Relaxed structures from a DFT study of Ru on Se's site in free-standing monolayer 2H-WSe2

They can include metastable forms and reference structures, such as a clean host or a free molecule. Learned potentials proposed many of the starting structures, and made any amorphous part.

A slab (RuSe71W36, net moment 2 μB), relaxed in HSE06:
108
Lattice="19.7233 0 0 -9.8616 17.0809 0 0 0 19" pbc="T T F"
Se 0.002 1.898 7.691
Se 3.298 1.903 7.785
Se 6.576 1.904 7.846
Se 13.148 1.903 7.846
Se 16.428 1.9 7.788
Se -1.648 4.747 7.788
Se 4.937 4.747 7.839
Se 14.791 4.747 7.845
Se 1.652 4.754 7.788
Se -0.002 7.604 7.828
Se 3.293 7.593 7.843
Se 1.645 10.441 7.848
Se -6.582 13.283 7.85
Se 3.285 13.281 7.847
Se 6.576 13.28 7.843
Se 9.863 13.282 7.843
Se -8.217 16.124 7.784
Se -4.919 16.124 7.824
Se -1.641 16.133 7.849
Se 1.639 16.133 7.848
Se 4.918 16.126 7.828
Se 8.212 16.121 7.787
Se 9.862 1.902 7.858
Se 8.221 4.747 7.861
Se 11.506 4.747 7.863
Se -3.292 7.586 7.85
Se 6.578 7.592 7.86
Se 9.864 7.592 7.868
Se 13.148 7.592 7.864
Se -4.935 10.436 7.862
Se -1.648 10.44 7.85
Se 4.934 10.437 7.856
Se 8.22 10.437 7.861
Se 11.506 10.437 7.864
Se -3.288 13.281 7.85
Se -0.002 13.285 7.851
W 0.001 0.063 9.399
W -1.59 2.814 9.406
W 1.589 2.813 9.4
W 3.278 0.007 9.455
W 6.568 0.002 9.501
W 9.861 0.001 9.514
W 13.152 0.002 9.501
W 16.447 0.007 9.457
W 4.911 2.847 9.49
W 8.213 2.847 9.518
W 11.511 2.846 9.519
W 14.813 2.844 9.493
W -3.272 5.672 9.496
W 0.001 5.679 9.458
W 3.28 5.681 9.488
W 6.571 5.691 9.517
W 9.863 5.693 9.527
W 13.155 5.69 9.52
W -4.927 8.535 9.522
W -1.643 8.534 9.504
W 1.643 8.535 9.501
W 4.928 8.537 9.516
W 8.218 8.541 9.526
W 11.507 8.541 9.529
W -6.577 11.393 9.522
W -3.288 11.387 9.516
W -0.001 11.385 9.511
W 3.287 11.387 9.512
W 6.576 11.392 9.517
W 9.862 11.394 9.519
W -4.936 14.239 9.503
W -1.647 14.235 9.511
W 1.644 14.235 9.51
W 4.934 14.236 9.5
W 8.224 14.249 9.489
W -8.229 14.258 9.494
Se 3.198 1.888 11.112
Se 16.521 1.89 11.118
Se -1.588 4.667 11.122
Se 1.599 4.678 11.109
Se 0.001 7.563 11.147
Se -4.955 16.147 11.146
Se 4.954 16.145 11.145
Se -8.255 16.224 11.118
Se 8.251 16.204 11.111
Se 6.547 1.898 11.164
Se 9.861 1.896 11.178
Se 13.175 1.896 11.165
Se 4.911 4.734 11.162
Se 8.211 4.741 11.182
Se 11.512 4.74 11.184
Se 14.814 4.731 11.166
Se -3.272 7.566 11.168
Se 3.275 7.57 11.163
Se 6.568 7.588 11.181
Se 9.861 7.592 11.189
Se 13.156 7.587 11.186
Se -4.93 10.439 11.18
Se -1.642 10.43 11.172
Se 1.642 10.43 11.169
Se 4.929 10.439 11.176
Se 8.217 10.447 11.182
Se 11.504 10.447 11.185
Se -6.589 13.312 11.167
Se -3.295 13.291 11.171
Se -0.001 13.285 11.171
Se 3.293 13.29 11.169
Se 6.585 13.307 11.163
Se 9.859 13.311 11.164
Se -1.652 16.136 11.169
Se 1.65 16.134 11.17
Ru 0.026 1.886 11.309

A slab (RuSe71W36, charge +1, net moment 3 μB), relaxed in rev-vdW-DF2:
108
Lattice="19.8263 0 0 -9.9132 17.1701 0 0 0 19" pbc="T T F"
Se 0 1.908 7.74
Se 3.322 1.902 7.833
Se 16.504 1.903 7.833
Se -1.657 4.787 7.833
Se 1.657 4.788 7.832
Se -8.247 16.203 7.833
Se 8.247 16.203 7.832
Se 6.615 1.912 7.882
Se 9.913 1.911 7.891
Se 13.211 1.912 7.882
Se 4.961 4.772 7.877
Se 8.263 4.771 7.892
Se 11.563 4.771 7.892
Se 14.865 4.772 7.877
Se -3.311 7.635 7.881
Se 3.311 7.635 7.881
Se 6.612 7.632 7.892
Se 9.913 7.631 7.895
Se 13.215 7.632 7.892
Se 0 7.654 7.867
Se -4.96 10.491 7.891
Se -1.655 10.497 7.886
Se 1.655 10.497 7.886
Se 4.959 10.491 7.891
Se 8.261 10.49 7.892
Se 11.565 10.49 7.892
Se -6.609 13.347 7.881
Se 6.609 13.346 7.881
Se 9.913 13.349 7.877
Se -3.302 13.35 7.886
Se 0 13.355 7.888
Se 3.302 13.35 7.886
Se -4.937 16.205 7.867
Se -1.647 16.217 7.886
Se 1.647 16.217 7.886
Se 4.936 16.205 7.867
W 0 0.041 9.476
W 3.306 -0.001 9.522
W 16.52 -0.001 9.522
W -1.616 2.841 9.477
W 1.616 2.841 9.477
W 4.944 2.86 9.55
W 14.882 2.86 9.55
W -3.297 5.714 9.55
W 0 5.725 9.522
W 3.297 5.714 9.549
W -8.266 14.319 9.55
W 8.265 14.319 9.549
W 6.607 0.003 9.561
W 9.913 0.003 9.571
W 13.219 0.003 9.561
W 8.259 2.863 9.572
W 11.568 2.863 9.572
W 6.606 5.722 9.57
W 9.913 5.724 9.577
W 13.22 5.722 9.57
W -4.956 8.582 9.572
W -1.654 8.583 9.561
W 1.654 8.583 9.561
W 4.956 8.583 9.572
W 8.262 8.585 9.577
W 11.565 8.584 9.577
W -6.611 11.448 9.572
W -3.307 11.445 9.571
W 0 11.445 9.569
W 3.307 11.445 9.571
W 6.611 11.448 9.572
W 9.913 11.45 9.57
W -4.96 14.308 9.561
W -1.653 14.309 9.569
W 1.653 14.309 9.569
W 4.959 14.308 9.561
Ru 0.001 1.905 11.219
Se 3.247 1.897 11.205
Se 6.591 1.909 11.243
Se 13.235 1.909 11.243
Se 16.579 1.897 11.205
Se -1.614 4.726 11.204
Se 1.614 4.726 11.204
Se 4.943 4.762 11.24
Se 14.883 4.762 11.24
Se -3.297 7.615 11.243
Se 0 7.618 11.23
Se 3.297 7.615 11.243
Se -1.652 10.488 11.249
Se 1.652 10.488 11.249
Se -6.619 13.369 11.243
Se -3.309 13.357 11.249
Se 3.309 13.357 11.249
Se 6.619 13.369 11.243
Se 9.913 13.37 11.24
Se -4.968 16.223 11.231
Se -1.657 16.219 11.249
Se 1.657 16.219 11.249
Se 4.968 16.223 11.231
Se -8.28 16.271 11.204
Se 8.279 16.27 11.204
Se 9.913 1.909 11.254
Se 8.257 4.769 11.256
Se 11.57 4.769 11.256
Se 6.606 7.628 11.256
Se 9.913 7.631 11.26
Se 13.22 7.628 11.256
Se -4.958 10.492 11.254
Se 4.957 10.492 11.254
Se 8.262 10.497 11.256
Se 11.564 10.497 11.256
Se 0 13.355 11.25

A slab (RuSe71W36, net moment 2 μB), relaxed in rev-vdW-DF2:
108
Lattice="19.8263 0 0 -9.9132 17.1701 0 0 0 19" pbc="T T F"
Se 0 1.906 7.719
Se 3.318 1.906 7.825
Se 16.509 1.908 7.826
Se -1.661 4.782 7.816
Se 1.66 4.782 7.814
Se 0 7.654 7.846
Se -8.254 16.205 7.817
Se 8.255 16.206 7.816
Se 6.614 1.91 7.876
Se 9.913 1.911 7.889
Se 13.212 1.911 7.876
Se 4.96 4.77 7.87
Se 8.262 4.77 7.892
Se 11.564 4.77 7.892
Se 14.866 4.771 7.871
Se -3.311 7.632 7.874
Se 3.311 7.632 7.874
Se 6.611 7.63 7.891
Se 9.913 7.629 7.896
Se 13.215 7.63 7.891
Se -4.96 10.491 7.887
Se -1.655 10.498 7.877
Se 1.656 10.498 7.877
Se 4.96 10.491 7.887
Se 8.261 10.489 7.89
Se 11.565 10.489 7.89
Se -6.61 13.349 7.875
Se 6.611 13.35 7.875
Se 9.913 13.349 7.87
Se -3.303 13.351 7.879
Se 0 13.356 7.881
Se 3.303 13.352 7.879
Se -4.944 16.207 7.86
Se -1.648 16.217 7.881
Se 1.649 16.217 7.881
Se 4.944 16.207 7.859
W 0 0.048 9.458
W 3.296 0.001 9.512
W 16.53 0.001 9.511
W -1.587 2.835 9.456
W 1.589 2.836 9.455
W 4.942 2.859 9.54
W 14.884 2.859 9.54
W -3.293 5.71 9.538
W 0 5.728 9.502
W 3.291 5.709 9.538
W -1.65 8.582 9.548
W 1.65 8.582 9.548
W -8.268 14.323 9.54
W 8.269 14.325 9.54
W 6.604 0.001 9.554
W 9.913 0 9.566
W 13.223 0.001 9.554
W 8.257 2.86 9.57
W 11.57 2.86 9.57
W 6.603 5.72 9.567
W 9.913 5.722 9.576
W 13.223 5.72 9.567
W -4.953 8.582 9.567
W 4.953 8.581 9.567
W 8.26 8.584 9.575
W 11.566 8.584 9.575
W -3.305 11.447 9.563
W 0 11.446 9.559
W 3.306 11.447 9.563
W -6.611 11.451 9.567
W 6.611 11.451 9.567
W 9.913 11.451 9.566
W -4.96 14.309 9.553
W -1.654 14.309 9.562
W 1.654 14.309 9.561
W 4.96 14.31 9.553
Se 3.221 1.901 11.182
Se 6.583 1.907 11.236
Se 9.913 1.906 11.249
Se 13.243 1.906 11.236
Se 16.605 1.9 11.181
Se -1.594 4.708 11.182
Se 1.593 4.707 11.183
Se 4.932 4.757 11.232
Se 14.894 4.757 11.232
Se -3.289 7.611 11.232
Se 0 7.613 11.216
Se 3.289 7.61 11.232
Se -4.955 10.493 11.247
Se -1.651 10.485 11.237
Se 1.651 10.485 11.237
Se 4.956 10.493 11.246
Se -6.622 13.376 11.234
Se -3.31 13.358 11.241
Se 0 13.354 11.241
Se 3.311 13.358 11.24
Se 6.622 13.376 11.234
Se 9.913 13.376 11.231
Se -4.978 16.226 11.22
Se -1.659 16.218 11.241
Se 1.66 16.218 11.241
Se 4.979 16.226 11.219
Se -8.298 16.286 11.192
Se 8.298 16.287 11.192
Ru 0.001 1.923 11.281
Se 8.253 4.766 11.252
Se 11.573 4.766 11.252
Se 6.601 7.626 11.251
Se 9.913 7.631 11.257
Se 13.225 7.627 11.251
Se 8.261 10.5 11.251
Se 11.565 10.5 11.251

A slab (RuSe71W36, charge -1, net moment 1 μB), relaxed in rev-vdW-DF2:
108
Lattice="19.8263 0 0 -9.9132 17.1701 0 0 0 19" pbc="T T F"
Se -0.008 1.903 7.768
Se 3.31 1.904 7.825
Se 16.515 1.913 7.82
Se -1.665 4.797 7.794
Se 1.652 4.777 7.824
Se -3.308 7.642 7.846
Se 0 7.648 7.842
Se -6.601 13.345 7.846
Se -8.242 16.19 7.792
Se -4.941 16.208 7.841
Se 8.261 16.207 7.818
Se 6.611 1.906 7.861
Se 9.913 1.907 7.873
Se 13.214 1.907 7.861
Se 4.95 4.765 7.862
Se 8.255 4.765 7.873
Se 11.558 4.766 7.868
Se 14.862 4.772 7.851
Se 3.304 7.633 7.861
Se 6.602 7.627 7.873
Se 9.907 7.627 7.87
Se 13.213 7.632 7.861
Se -4.954 10.494 7.859
Se -1.648 10.501 7.857
Se 1.657 10.5 7.865
Se 4.955 10.493 7.873
Se 8.255 10.488 7.868
Se 11.564 10.488 7.861
Se 9.911 13.346 7.85
Se -3.295 13.354 7.857
Se 0.008 13.359 7.868
Se 3.309 13.359 7.871
Se 6.606 13.352 7.861
Se -1.644 16.217 7.865
Se 1.659 16.218 7.871
Se 4.964 16.221 7.868
W 13.225 0.006 9.549
W 16.546 0.014 9.526
W 1.598 2.831 9.495
W -1.64 2.894 9.48
W 4.948 2.851 9.53
W 14.873 2.864 9.528
W -3.304 5.731 9.517
W -0.017 5.733 9.508
W 3.29 5.721 9.53
W 6.599 5.718 9.55
W 13.215 5.725 9.539
W -4.955 8.586 9.537
W -1.653 8.589 9.531
W 1.649 8.586 9.538
W 11.564 8.584 9.545
W -6.607 11.447 9.537
W -3.3 11.449 9.539
W 0.002 11.449 9.545
W 9.913 11.444 9.539
W -8.254 14.305 9.517
W -4.953 14.305 9.531
W -1.649 14.309 9.545
W 4.965 14.312 9.549
W 8.264 14.31 9.528
W -9.878 17.161 9.476
W -6.609 17.15 9.507
W -3.305 17.167 9.538
W 9.918 -0.001 9.551
W 8.255 2.856 9.552
W 11.569 2.859 9.55
W 9.909 5.72 9.551
W 4.949 8.583 9.552
W 8.256 8.583 9.551
W 3.305 11.451 9.551
W 6.609 11.451 9.55
W 1.658 14.312 9.552
Ru -0.012 1.897 11.139
Se 3.239 1.884 11.185
Se 6.589 1.902 11.223
Se 9.914 1.907 11.231
Se 13.237 1.914 11.227
Se 16.583 1.931 11.197
Se 1.6 4.724 11.186
Se -1.638 4.75 11.196
Se 4.931 4.755 11.216
Se 8.252 4.765 11.231
Se 11.569 4.77 11.227
Se 14.879 4.772 11.207
Se -3.3 7.624 11.212
Se -0.007 7.624 11.208
Se 3.29 7.616 11.223
Se 6.601 7.626 11.231
Se 9.912 7.631 11.228
Se 13.221 7.631 11.221
Se -4.955 10.494 11.218
Se -1.653 10.49 11.22
Se 1.651 10.49 11.225
Se 4.956 10.494 11.231
Se 8.263 10.495 11.227
Se 11.567 10.496 11.221
Se -6.612 13.362 11.211
Se -3.307 13.355 11.22
Se 0.002 13.355 11.227
Se 3.313 13.36 11.232
Se 6.624 13.368 11.226
Se 9.92 13.362 11.207
Se -8.271 16.239 11.195
Se -4.966 16.214 11.208
Se -1.656 16.216 11.225
Se 1.662 16.22 11.232
Se 4.984 16.232 11.218
Se 8.312 16.258 11.196

A slab (RuSe71W36, charge -2), relaxed in rev-vdW-DF2:
108
Lattice="19.8263 0 0 -9.9132 17.1701 0 0 0 19" pbc="T T F"
Se 0 1.907 7.772
Se 3.318 1.912 7.819
Se 16.508 1.912 7.819
Se -1.663 4.78 7.818
Se 1.663 4.779 7.819
Se 0 7.637 7.843
Se -8.257 16.202 7.818
Se -4.952 16.213 7.844
Se 4.951 16.213 7.844
Se 8.256 16.201 7.818
Se 6.615 1.904 7.852
Se 9.913 1.904 7.867
Se 13.211 1.904 7.852
Se 4.959 4.771 7.855
Se 8.262 4.767 7.868
Se 11.564 4.767 7.868
Se 14.867 4.771 7.855
Se -3.305 7.639 7.852
Se 3.304 7.639 7.852
Se 6.607 7.633 7.868
Se 9.913 7.631 7.871
Se 13.219 7.633 7.868
Se -4.954 10.495 7.867
Se -1.651 10.495 7.861
Se 1.651 10.495 7.861
Se 4.954 10.494 7.867
Se 8.258 10.493 7.868
Se 11.568 10.493 7.868
Se -6.602 13.351 7.853
Se -3.302 13.355 7.862
Se 0 13.354 7.863
Se 3.302 13.355 7.862
Se 6.602 13.351 7.853
Se 9.913 13.352 7.856
Se -1.652 16.214 7.862
Se 1.652 16.214 7.862
W 0 0.026 9.502
W -1.627 2.848 9.504
W 1.627 2.847 9.505
W 4.964 2.856 9.523
W 8.257 2.855 9.545
W 11.569 2.855 9.545
W 14.863 2.856 9.523
W -3.303 5.732 9.523
W 0 5.735 9.52
W 3.303 5.732 9.523
W 6.608 5.723 9.542
W 9.913 5.722 9.549
W 13.219 5.723 9.542
W -4.949 8.585 9.545
W -1.649 8.584 9.537
W 1.649 8.584 9.537
W 4.949 8.585 9.545
W 8.26 8.586 9.549
W 11.567 8.586 9.549
W -3.301 11.449 9.544
W 0 11.448 9.543
W 3.3 11.449 9.544
W 9.913 11.448 9.543
W -6.605 11.453 9.545
W 6.605 11.453 9.545
W -8.253 14.306 9.524
W -4.956 14.312 9.537
W -1.651 14.308 9.543
W 1.651 14.308 9.543
W 4.956 14.311 9.537
W 8.253 14.306 9.524
W -6.599 17.164 9.521
W -3.307 17.168 9.537
W 0 17.165 9.544
W 3.307 17.168 9.537
W 6.599 17.164 9.521
Ru -0.001 1.906 11.118
Se 3.258 1.906 11.193
Se 6.595 1.905 11.221
Se 9.913 1.904 11.223
Se 13.232 1.905 11.221
Se 16.569 1.906 11.193
Se -1.628 4.73 11.193
Se 1.628 4.73 11.193
Se 4.943 4.762 11.209
Se 8.256 4.765 11.224
Se 11.57 4.765 11.224
Se 14.883 4.762 11.209
Se -3.295 7.62 11.22
Se 0 7.623 11.216
Se 3.295 7.62 11.22
Se 6.603 7.629 11.224
Se 9.913 7.631 11.228
Se 13.223 7.629 11.224
Se -4.954 10.494 11.223
Se -1.651 10.488 11.222
Se 1.65 10.488 11.222
Se 4.953 10.494 11.223
Se 8.26 10.499 11.225
Se 11.566 10.499 11.225
Se -6.614 13.368 11.221
Se -3.308 13.358 11.222
Se 0 13.354 11.224
Se 3.307 13.358 11.222
Se 6.613 13.368 11.221
Se 9.913 13.37 11.209
Se -4.963 16.22 11.217
Se -1.657 16.217 11.222
Se 1.657 16.217 11.222
Se 4.963 16.22 11.217
Se -8.283 16.258 11.194
Se 8.283 16.258 11.194
